Relaxed point defects in MoCaNa4O6 (Fddd)

Each is one defect in a periodic cell, named by the atoms that it adds and removes. Nearby atoms may have rearranged, and its site needn't be the most stable one. Unless it was free, the lattice is the bulk crystal's, which may come from another functional.

One interstitial Na atom (Ca2Mo2Na9O12, net moment 1 μB), relaxed in r2SCAN with the lattice free:
25
Lattice="0.8264 4.6443 -10.4939 -2.4676 0.1347 -10.1719 -1.6711 -0.2553 20.8745" pbc="T T T"
O -0.957 3.572 -14.291
O -0.731 3.588 -11.579
Na -0.931 3.397 -9.128
O -2.293 3.097 -7.391
Mo -2.285 1.183 -7.335
O -0.72 1.196 -6.13
Na -0.518 3.45 -5.899
Na -2.044 1.187 -4.168
O -2.238 3.485 -3.81
Ca -0.252 3.362 -2.562
O -0.247 0.919 -2.51
O -2.033 3.459 -1.101
Na -1.948 1.239 -0.881
Na -0.035 0.02 0.098
Na -1.446 3.27 1.285
O -1.398 1.048 1.479
O -3.136 3.628 2.903
Ca -3.131 1.143 2.969
O -1.171 1.022 4.266
Na -1.338 3.322 4.556
Na -2.866 1.058 6.267
Mo -1.098 3.324 7.739
O -1.091 1.374 7.778
Na -2.442 1.111 9.527
O -2.607 0.921 11.948
